Relaxed structures from a DFT study of these cases:
- a 2-atom Mg cluster on bare α-Al2O3(0001)
- a single Mg adatom on bare α-Al2O3(0001)
- a 3-atom Mg cluster on bare α-Al2O3(0001)
- a 4-atom Mg cluster on bare α-Al2O3(0001)
- a 5-atom Mg cluster on bare α-Al2O3(0001)
- a 6-atom Mg cluster on bare α-Al2O3(0001)

They can include metastable forms and reference structures, such as a clean host or a free molecule. Learned potentials proposed many of the starting structures, and made any amorphous part.

A slab (Al56Mg6O84), relaxed in PBEsol with the first 35 atoms held:
146
Lattice="12.5758 0 0 -6.2879 10.891 0 0 0 25.3" pbc="T T F"
Al 0.001 0 2
Al 8.085 1.556 2
Al 3.594 3.112 2
Al -0.897 4.668 2
Al 7.187 6.224 2
Al 2.696 7.78 2
Al -1.796 9.336 2
O 11.002 0.59 2.137
O 1.299 1.069 2.137
O 3.871 1.453 2.137
O 6.511 2.146 2.137
O 9.383 2.625 2.137
O -0.621 3.009 2.137
O 2.019 3.702 2.137
O 4.892 4.181 2.137
O 7.464 4.565 2.137
O -2.472 5.258 2.137
O 0.401 5.737 2.137
O 2.972 6.121 2.137
O 5.612 6.814 2.137
O -4.091 7.293 2.137
O -1.519 7.677 2.137
O 1.121 8.369 2.137
O 3.994 8.848 2.137
O 6.565 9.233 2.137
O -3.37 9.925 2.137
O -0.498 10.404 2.137
O 2.074 10.789 2.137
Al 5.39 1.038 3.002
Al 0.899 2.593 3.002
Al 8.984 4.149 3.002
Al 4.492 5.705 3.002
Al 0.001 7.261 3.002
Al -4.49 8.817 3.002
Al 3.594 10.373 3.002
Al 2.697 0.511 3.298
Al 10.775 2.074 3.298
Al 6.293 3.627 3.295
Al 1.799 5.189 3.287
Al -2.695 6.747 3.297
Al 5.393 8.3 3.29
Al 0.895 9.857 3.293
O 4.273 0.073 4.283
O 6.79 0.562 4.282
O 9.603 0.935 4.287
O -0.215 1.619 4.303
O 2.294 2.119 4.289
O 5.112 2.492 4.285
O 7.883 3.178 4.296
O 10.408 3.66 4.326
O 0.6 4.04 4.296
O 3.37 4.717 4.302
O 5.894 5.22 4.287
O 8.714 5.591 4.291
O -1.119 6.296 4.286
O 1.396 6.774 4.278
O 4.21 7.15 4.277
O 6.972 7.848 4.286
O -3.095 8.343 4.288
O -0.289 8.71 4.284
O 2.477 9.402 4.276
O 4.987 9.893 4.285
O -4.785 10.29 4.306
Al 2.692 7.782 5.138
Al 8.089 1.555 5.181
Al 3.613 3.086 5.188
Al -0.903 4.706 5.197
Al 7.209 6.226 5.159
Al -1.806 9.342 5.187
Al 6.262 10.881 5.205
Al 0.894 2.584 5.516
Al 5.386 1.03 5.629
Al 4.5 5.694 5.601
Al -0.022 7.277 5.617
Al -4.471 8.825 5.642
Al 3.594 10.388 5.621
Al 9.004 4.128 5.655
O 2.978 6.341 6.447
O 8.351 0.106 6.456
O 11.182 0.458 6.512
O 3.885 1.688 6.491
O 6.7 2.038 6.477
O 9.206 2.493 6.522
O 2.144 3.578 6.516
O 4.692 4.074 6.497
O 7.46 4.774 6.491
O -2.267 5.141 6.514
O 0.204 5.626 6.46
O 5.799 6.689 6.46
O 8.305 7.17 6.483
O -1.517 7.895 6.498
O 1.31 8.257 6.46
O 3.804 8.739 6.461
O 6.558 9.465 6.47
O -3.178 9.838 6.482
O -0.682 10.278 6.454
O 1.12 1.058 6.581
O -0.508 3.164 6.643
Al 1.791 5.222 7.318
Al 5.394 8.289 7.338
Al 0.885 9.86 7.348
Al 6.295 3.613 7.384
Al -2.679 6.772 7.522
Al 2.732 0.497 7.573
Al 10.726 2.018 7.616
Al 7.18 6.217 7.737
Al 2.695 7.793 7.716
Al 8.072 1.527 7.789
Al 3.634 3.093 7.811
Al -0.938 4.691 7.848
Al -1.797 9.35 7.792
Al 6.274 10.848 7.843
Al 0.854 2.543 8.148
O 6.893 0.412 8.599
O 2.451 2.036 8.632
O 3.196 4.679 8.643
O 1.56 6.641 8.588
O 4.244 7.365 8.606
O 6.774 7.787 8.58
O -2.924 8.237 8.643
O 2.257 9.319 8.626
O -4.759 10.408 8.642
O -2.149 10.89 8.642
O 9.556 1.048 8.709
O -0.42 1.493 8.68
O 5.167 2.707 8.708
O 7.688 3.1 8.653
O 10.509 3.565 8.682
O 0.663 4.24 8.679
O 6.034 5.108 8.709
O 8.685 5.816 8.698
O -1.258 6.232 8.694
O -0.244 8.912 8.688
O 5.133 9.727 8.713
Al 8.996 4.144 9.304
Al 4.468 5.744 9.295
Al 0.021 7.268 9.278
Al -4.441 8.813 9.275
Al 3.569 10.324 9.299
Al 5.345 1.031 9.383
Mg 1.803 5.134 10.038
Mg 0.78 9.983 10.143
Mg 6.419 3.535 10.185
Mg 5.529 8.309 10.15
Mg 8.112 6.345 10.721
Mg 2.672 7.828 11.109

A slab (Al56Mg6O84), relaxed in rev-vdW-DF2 with the first 35 atoms held:
146
Lattice="12.5758 0 0 -6.2879 10.891 0 0 0 25.3" pbc="T T F"
Al 0.001 0 2
Al 8.085 1.556 2
Al 3.594 3.112 2
Al -0.897 4.668 2
Al 7.187 6.224 2
Al 2.696 7.78 2
Al -1.796 9.336 2
O 11.002 0.59 2.137
O 1.299 1.069 2.137
O 3.871 1.453 2.137
O 6.511 2.146 2.137
O 9.383 2.625 2.137
O -0.621 3.009 2.137
O 2.019 3.702 2.137
O 4.892 4.181 2.137
O 7.464 4.565 2.137
O -2.472 5.258 2.137
O 0.401 5.737 2.137
O 2.972 6.121 2.137
O 5.612 6.814 2.137
O -4.091 7.293 2.137
O -1.519 7.677 2.137
O 1.121 8.369 2.137
O 3.994 8.848 2.137
O 6.565 9.233 2.137
O -3.37 9.925 2.137
O -0.498 10.404 2.137
O 2.074 10.789 2.137
Al 5.39 1.038 3.002
Al 0.899 2.593 3.002
Al 8.984 4.149 3.002
Al 4.492 5.705 3.002
Al 0.001 7.261 3.002
Al -4.49 8.817 3.002
Al 3.594 10.373 3.002
Al 2.697 0.511 3.306
Al 10.775 2.074 3.307
Al 6.293 3.628 3.302
Al 1.799 5.189 3.296
Al -2.695 6.746 3.304
Al 5.394 8.3 3.298
Al 0.895 9.857 3.301
O 4.273 0.071 4.293
O 6.791 0.562 4.292
O 9.602 0.936 4.297
O -0.217 1.619 4.314
O 2.295 2.118 4.299
O 5.111 2.494 4.295
O 7.881 3.178 4.305
O 10.408 3.659 4.335
O 0.601 4.041 4.307
O 3.37 4.718 4.312
O 5.895 5.22 4.298
O 8.713 5.592 4.301
O -1.119 6.294 4.295
O 1.399 6.774 4.288
O 4.21 7.152 4.288
O 6.971 7.846 4.297
O -3.095 8.341 4.297
O -0.288 8.711 4.294
O 2.476 9.4 4.287
O 4.989 9.892 4.295
O -4.785 10.289 4.315
Al 8.088 1.555 5.195
Al 3.611 3.087 5.202
Al -0.903 4.704 5.21
Al 7.209 6.225 5.177
Al 2.693 7.783 5.154
Al -1.806 9.341 5.199
Al 6.264 10.882 5.218
Al 0.894 2.583 5.539
Al 5.384 1.03 5.644
Al 4.501 5.696 5.616
Al -0.021 7.276 5.632
Al 3.594 10.388 5.636
Al 9.003 4.129 5.67
Al -4.472 8.823 5.657
O 8.35 0.105 6.477
O 11.18 0.459 6.531
O 3.882 1.687 6.508
O 6.697 2.038 6.497
O 9.204 2.494 6.539
O 2.149 3.583 6.533
O 4.696 4.078 6.518
O 7.461 4.773 6.514
O -2.269 5.142 6.531
O 0.207 5.626 6.48
O 2.979 6.341 6.468
O 5.798 6.689 6.485
O 8.305 7.17 6.504
O -1.515 7.893 6.516
O 1.308 8.259 6.483
O 3.805 8.741 6.484
O 6.556 9.46 6.489
O -3.18 9.838 6.496
O -0.679 10.279 6.472
O 1.121 1.052 6.598
O -0.511 3.163 6.662
Al 1.794 5.225 7.341
Al 6.296 3.614 7.407
Al 5.395 8.285 7.364
Al 0.884 9.863 7.375
Al -2.682 6.771 7.542
Al 2.731 0.494 7.589
Al 10.724 2.019 7.631
Al 2.695 7.796 7.748
Al 8.067 1.53 7.818
Al 3.636 3.096 7.834
Al 7.182 6.217 7.774
Al -1.797 9.348 7.816
Al -0.941 4.69 7.869
Al 6.274 10.842 7.865
Al 0.85 2.542 8.215
O 6.889 0.415 8.635
O 1.557 6.643 8.623
O 4.244 7.362 8.637
O 6.779 7.79 8.62
O 9.552 1.051 8.732
O -0.425 1.484 8.709
O 2.454 2.036 8.66
O 5.167 2.702 8.733
O 7.69 3.104 8.685
O 10.509 3.564 8.703
O 0.658 4.24 8.712
O 3.196 4.68 8.672
O 6.031 5.11 8.747
O 8.689 5.809 8.73
O -1.26 6.232 8.716
O -2.927 8.238 8.665
O -0.245 8.908 8.717
O 2.262 9.323 8.662
O 5.13 9.727 8.742
O -4.759 10.408 8.669
O -2.15 10.888 8.664
Al 9.005 4.138 9.35
Al 4.465 5.743 9.332
Al 0.013 7.265 9.316
Al -4.434 8.821 9.32
Al 3.572 10.334 9.334
Al 5.332 1.029 9.423
Mg 1.802 5.131 10.081
Mg 6.416 3.532 10.219
Mg 5.531 8.313 10.187
Mg 0.772 9.981 10.181
Mg 8.21 6.366 10.773
Mg 2.671 7.832 11.181

A slab (Al56Mg6O84), relaxed in PBEsol with the first 35 atoms held:
146
Lattice="12.5758 0 0 -6.2879 10.891 0 0 0 25.3" pbc="T T F"
Al 0.001 0 2
Al 8.085 1.556 2
Al 3.594 3.112 2
Al -0.897 4.668 2
Al 7.187 6.224 2
Al 2.696 7.78 2
Al -1.796 9.336 2
O 11.002 0.59 2.137
O 1.299 1.069 2.137
O 3.871 1.453 2.137
O 6.511 2.146 2.137
O 9.383 2.625 2.137
O -0.621 3.009 2.137
O 2.019 3.702 2.137
O 4.892 4.181 2.137
O 7.464 4.565 2.137
O -2.472 5.258 2.137
O 0.401 5.737 2.137
O 2.972 6.121 2.137
O 5.612 6.814 2.137
O -4.091 7.293 2.137
O -1.519 7.677 2.137
O 1.121 8.369 2.137
O 3.994 8.848 2.137
O 6.565 9.233 2.137
O -3.37 9.925 2.137
O -0.498 10.404 2.137
O 2.074 10.789 2.137
Al 5.39 1.038 3.002
Al 0.899 2.593 3.002
Al 8.984 4.149 3.002
Al 4.492 5.705 3.002
Al 0.001 7.261 3.002
Al -4.49 8.817 3.002
Al 3.594 10.373 3.002
Al 2.696 0.516 3.299
Al 10.781 2.064 3.29
Al 6.283 3.633 3.291
Al 1.804 5.183 3.289
Al -2.698 6.755 3.296
Al 5.394 8.3 3.299
Al 0.897 9.854 3.3
O 4.278 0.067 4.291
O 6.781 0.545 4.286
O 9.579 0.946 4.306
O -0.22 1.626 4.28
O 2.296 2.117 4.276
O 5.113 2.491 4.278
O 7.881 3.165 4.284
O 10.384 3.674 4.291
O 0.616 4.056 4.288
O 3.382 4.74 4.27
O 5.92 5.227 4.304
O 8.699 5.599 4.286
O -1.13 6.27 4.31
O 1.392 6.795 4.298
O 4.219 7.152 4.286
O 6.977 7.853 4.281
O -3.072 8.337 4.309
O -0.293 8.706 4.304
O 2.452 9.387 4.325
O 4.974 9.889 4.283
O -4.775 10.266 4.287
Al 8.05 1.524 5.191
Al 3.598 3.118 5.154
Al -0.883 4.645 5.196
Al 7.197 6.268 5.202
Al 2.726 7.76 5.201
Al -1.794 9.358 5.23
Al 6.277 10.877 5.175
Al 8.98 4.152 5.485
Al -0.02 7.269 5.534
Al 5.383 1.029 5.638
Al 0.907 2.579 5.611
Al 4.514 5.724 5.629
Al -4.492 8.826 5.653
Al 3.573 10.352 5.658
O 11.177 0.493 6.441
O 2.214 3.596 6.443
O 4.7 4.079 6.443
O 8.353 0.143 6.521
O 1.103 0.956 6.457
O 3.863 1.681 6.466
O 6.713 2.049 6.453
O -0.612 3.248 6.467
O 7.545 4.72 6.529
O 0.206 5.668 6.503
O 2.963 6.341 6.456
O 5.827 6.698 6.498
O 8.309 7.185 6.48
O 3.774 8.711 6.494
O 6.552 9.449 6.488
O -3.168 9.84 6.495
O -0.7 10.317 6.523
O 9.202 2.63 6.586
O -2.386 5.069 6.596
O -1.466 7.85 6.569
O 1.177 8.184 6.661
Al 6.251 3.623 7.345
Al 2.676 0.547 7.389
Al 10.822 2.042 7.384
Al 1.845 5.169 7.356
Al -2.732 6.807 7.615
Al 5.387 8.298 7.567
Al 0.874 9.918 7.63
Al 8.064 1.534 7.842
Al 3.592 3.112 7.757
Al -0.866 4.651 7.842
Al 7.177 6.291 7.829
Al 6.279 10.867 7.774
Al 2.745 7.784 7.862
Al -1.826 9.431 7.884
Al 9.017 4.178 8.069
Al 0.002 7.343 8.205
O -0.402 1.563 8.583
O 2.435 1.999 8.61
O 5.16 2.711 8.582
O 0.697 4.221 8.613
O 3.198 4.679 8.611
O 6.052 5.094 8.617
O 8.695 5.785 8.645
O -1.254 6.214 8.615
O 5.117 9.804 8.619
O -4.739 10.496 8.646
O 6.903 0.515 8.708
O 9.645 1.14 8.669
O 7.704 3.136 8.659
O -2.024 3.52 8.685
O 1.551 6.625 8.698
O 4.244 7.28 8.676
O 6.805 7.8 8.686
O -2.98 8.296 8.657
O -0.303 8.966 8.7
O 2.325 9.337 8.668
O 4.074 0.081 8.767
Al 0.887 2.571 9.307
Al -4.514 8.837 9.297
Al 3.6 10.354 9.298
Al 5.4 1.123 9.397
Al 4.523 5.677 9.355
Mg 6.377 3.701 10.075
Mg 1.755 5.139 10.117
Mg 2.621 0.537 10.227
Mg 10.851 2.05 10.165
Mg 3.81 3.281 11.506
Mg 0.909 2.582 12.009

A slab (Al56Mg6O84), relaxed in rev-vdW-DF2 with the first 35 atoms held:
146
Lattice="12.5758 0 0 -6.2879 10.891 0 0 0 25.3" pbc="T T F"
Al 0.001 0 2
Al 8.085 1.556 2
Al 3.594 3.112 2
Al -0.897 4.668 2
Al 7.187 6.224 2
Al 2.696 7.78 2
Al -1.796 9.336 2
O 11.002 0.59 2.137
O 1.299 1.069 2.137
O 3.871 1.453 2.137
O 6.511 2.146 2.137
O 9.383 2.625 2.137
O -0.621 3.009 2.137
O 2.019 3.702 2.137
O 4.892 4.181 2.137
O 7.464 4.565 2.137
O -2.472 5.258 2.137
O 0.401 5.737 2.137
O 2.972 6.121 2.137
O 5.612 6.814 2.137
O -4.091 7.293 2.137
O -1.519 7.677 2.137
O 1.121 8.369 2.137
O 3.994 8.848 2.137
O 6.565 9.233 2.137
O -3.37 9.925 2.137
O -0.498 10.404 2.137
O 2.074 10.789 2.137
Al 5.39 1.038 3.002
Al 0.899 2.593 3.002
Al 8.984 4.149 3.002
Al 4.492 5.705 3.002
Al 0.001 7.261 3.002
Al -4.49 8.817 3.002
Al 3.594 10.373 3.002
Al 2.696 0.516 3.307
Al 10.781 2.064 3.298
Al 6.284 3.633 3.299
Al 1.804 5.184 3.297
Al -2.697 6.755 3.305
Al 5.394 8.3 3.306
Al 0.897 9.854 3.308
O 4.277 0.066 4.302
O 6.782 0.545 4.295
O 9.579 0.948 4.314
O -0.221 1.625 4.29
O 2.298 2.117 4.287
O 5.112 2.492 4.289
O 7.88 3.165 4.295
O 10.386 3.673 4.303
O 0.616 4.056 4.297
O 3.38 4.739 4.281
O 5.919 5.226 4.313
O 8.7 5.601 4.297
O -1.131 6.269 4.322
O 1.393 6.793 4.31
O 4.218 7.153 4.295
O 6.976 7.852 4.29
O -3.072 8.338 4.318
O -0.291 8.707 4.315
O 2.451 9.388 4.334
O 4.975 9.888 4.291
O -4.776 10.268 4.296
Al 8.051 1.526 5.202
Al 3.598 3.118 5.17
Al -0.882 4.646 5.209
Al 7.197 6.267 5.214
Al 2.724 7.761 5.213
Al -1.794 9.357 5.243
Al 6.277 10.877 5.189
Al 8.98 4.153 5.505
Al 0.908 2.579 5.626
Al 4.513 5.725 5.643
Al -0.021 7.27 5.559
Al 5.384 1.03 5.653
Al -4.493 8.827 5.668
Al 3.574 10.352 5.67
O 8.355 0.142 6.536
O 11.177 0.493 6.458
O 1.104 0.96 6.48
O 3.864 1.679 6.491
O 6.712 2.053 6.471
O -0.611 3.244 6.488
O 2.213 3.595 6.466
O 4.7 4.08 6.464
O 7.541 4.721 6.546
O 0.21 5.661 6.521
O 2.962 6.339 6.475
O 5.823 6.699 6.514
O 8.309 7.186 6.495
O 3.775 8.714 6.51
O 6.553 9.449 6.507
O -3.171 9.845 6.513
O -0.698 10.318 6.541
O 9.207 2.628 6.606
O -2.386 5.074 6.617
O -1.474 7.853 6.583
O 1.177 8.188 6.683
Al 2.673 0.548 7.415
Al 10.825 2.036 7.406
Al 6.249 3.624 7.368
Al 1.849 5.166 7.38
Al -2.733 6.813 7.629
Al 5.387 8.302 7.588
Al 0.878 9.919 7.645
Al 3.595 3.112 7.792
Al 6.28 10.864 7.806
Al 8.072 1.533 7.865
Al -0.86 4.652 7.862
Al 7.171 6.292 7.851
Al 2.747 7.789 7.883
Al -1.831 9.436 7.907
Al 9.022 4.181 8.116
Al 0.006 7.349 8.279
O -0.401 1.56 8.617
O 2.433 2.002 8.649
O 5.162 2.708 8.619
O 0.699 4.222 8.648
O 3.204 4.68 8.649
O 6.05 5.096 8.646
O -1.252 6.215 8.643
O 5.113 9.806 8.647
O 6.909 0.516 8.727
O 9.647 1.134 8.7
O 7.71 3.136 8.69
O -2.018 3.523 8.714
O 8.693 5.791 8.67
O 1.557 6.63 8.732
O 4.244 7.284 8.698
O 6.806 7.802 8.708
O -2.982 8.299 8.682
O -0.307 8.976 8.73
O 2.327 9.339 8.693
O -4.739 10.491 8.682
O 4.076 0.085 8.797
Al 0.882 2.57 9.338
Al -4.515 8.827 9.349
Al 3.598 10.348 9.349
Al 5.412 1.115 9.43
Al 4.529 5.69 9.393
Mg 6.384 3.707 10.116
Mg 10.834 2.053 10.203
Mg 1.759 5.149 10.158
Mg 2.626 0.531 10.261
Mg 3.825 3.311 11.609
Mg 0.912 2.596 12.053
